Relaxed surfaces of CuPS2 (C2/c)

Miller indices refer to the conventional cell with roughly a = 14.9 Å, b = 7.0 Å, c = 5.9 Å, beta = 103.6°. A slab's termination, or an adsorbate's site, needn't be the most stable one. Unless it was free, the lattice is the bulk crystal's, which may come from another functional.

A (100) slab (8 Cu, 8 P and 16 S atoms), relaxed in r2SCAN+rVV10:
32
Lattice="5.8335 0 0 0 6.9145 0 0 0 25.899" pbc="T T F"
S 4.288 0.972 7.058
S 1.601 2.691 7.144
S 4.518 4.224 7.144
S 1.371 5.942 7.058
Cu 0.501 0.866 8.107
Cu 3.417 6.049 8.107
P 3.526 2.542 8.157
P 0.609 4.373 8.157
P 0.499 0.914 10.302
P 3.416 6 10.302
Cu 3.526 2.591 10.357
Cu 0.609 4.324 10.357
S 2.426 0.766 11.314
S 5.343 6.149 11.314
S 5.573 2.486 11.403
S 2.657 4.429 11.403
S 3.177 2.486 14.496
S 0.26 4.429 14.496
S 0.491 0.766 14.586
S 3.408 6.149 14.586
Cu 5.224 2.591 15.542
Cu 2.308 4.324 15.542
P 2.417 0.914 15.597
P 5.334 6 15.597
P 5.224 2.542 17.742
P 2.307 4.373 17.742
Cu 2.416 0.866 17.792
Cu 5.333 6.049 17.792
S 4.463 0.972 18.841
S 1.316 2.691 18.755
S 4.233 4.224 18.755
S 1.546 5.942 18.841
